Relaxed structures: Fm-3m BaSe(100) on P63/mmc BaAgSb(10-10)

2 cells of BaSe(100) on 1 of BaAgSb(10-10), with [011] along [1-210]; the film is strained by +3.6% and −1.5% in the plane and −0.2% along its normal. The learned potential PET-MAD placed the film on the substrate, for up to three pairs of terminations. DFT then relaxed up to 6 Å on each side of the interface, with the rest of the substrate held and the rest of the film rigid, and the same atoms of each slab alone.

The interface (12 Ag, 24 Ba, 12 Sb and 12 Se atoms), relaxed in r2SCAN+rVV10:
60
Lattice="4.8441 0 0 0 9.2083 0 0 0 60.48" pbc="T T F"
Ag 2.424 6.901 7.921
Sb 0.003 6.899 8.983
Ba 2.423 4.609 10.472
Ba 2.426 9.203 10.469
Sb 0.003 2.301 11.722
Ag 0.001 6.907 11.785
Ag 2.427 2.301 13.206
Sb 2.422 6.906 13.185
Ba 0 0 14.589
Ba 0 4.604 14.589
Sb 2.422 2.302 15.987
Ag 2.422 6.906 15.987
Ag 0 2.302 17.386
Sb 0 6.906 17.386
Ba 2.422 0 18.784
Ba 2.422 4.604 18.784
Sb 0 2.302 20.182
Ag 0 6.906 20.182
Ag 2.422 2.302 21.581
Sb 2.422 6.906 21.581
Ba 0 0 22.979
Ba 0 4.604 22.979
Sb 2.422 2.302 24.378
Ag 2.422 6.906 24.378
Ag 0 2.302 25.776
Sb 0 6.906 25.776
Ba 2.422 0 27.174
Ba 2.422 4.604 27.174
Sb 4.843 2.302 28.57
Ag 0 6.91 28.58
Ag 2.421 2.298 29.95
Sb 2.421 6.91 30.043
Ba 4.841 0.002 31.325
Ba 4.841 4.605 31.312
Sb 2.418 2.307 32.725
Ag 4.839 2.316 33.91
Se 4.84 6.945 35.917
Ba 2.418 4.607 36.05
Ba 2.418 0.073 36.052
Se 4.84 2.344 36.459
Ba 4.84 6.944 39.321
Se 2.418 0.021 39.381
Se 2.418 4.66 39.379
Ba 4.84 2.339 39.519
Ba 2.417 0.037 42.707
Se 4.839 2.339 42.707
Ba 2.417 4.641 42.707
Se 4.839 6.943 42.707
Se 2.417 0.037 46.006
Ba 4.839 2.339 46.006
Se 2.417 4.641 46.006
Ba 4.839 6.943 46.006
Ba 2.421 0.042 49.315
Se 4.84 2.345 49.308
Ba 2.421 4.646 49.315
Se 4.84 6.949 49.308
Ba 4.841 2.343 52.527
Ba 4.841 6.947 52.527
Se 2.418 0.042 52.552
Se 2.418 4.646 52.552

The strained slab of Fm-3m BaSe(100) alone (12 Ba and 12 Se atoms), relaxed in r2SCAN+rVV10:
24
Lattice="4.8441 0 0 0 9.2083 0 0 0 30.24" pbc="T T F"
Ba 2.418 0.037 6.95
Se 4.84 2.341 6.925
Ba 2.418 4.641 6.95
Se 4.84 6.945 6.925
Se 2.416 0.039 10.168
Ba 4.839 2.339 10.162
Se 2.416 4.643 10.168
Ba 4.839 6.943 10.162
Ba 2.416 0.033 13.47
Se 4.838 2.335 13.47
Ba 2.416 4.638 13.47
Se 4.838 6.94 13.47
Se 2.416 0.033 16.769
Ba 4.838 2.335 16.769
Se 2.416 4.638 16.769
Ba 4.838 6.94 16.769
Ba 2.42 0.039 20.078
Se 4.838 2.341 20.071
Ba 2.42 4.643 20.078
Se 4.838 6.946 20.071
Se 2.417 0.038 23.315
Ba 4.84 2.339 23.29
Se 2.417 4.643 23.315
Ba 4.84 6.944 23.29
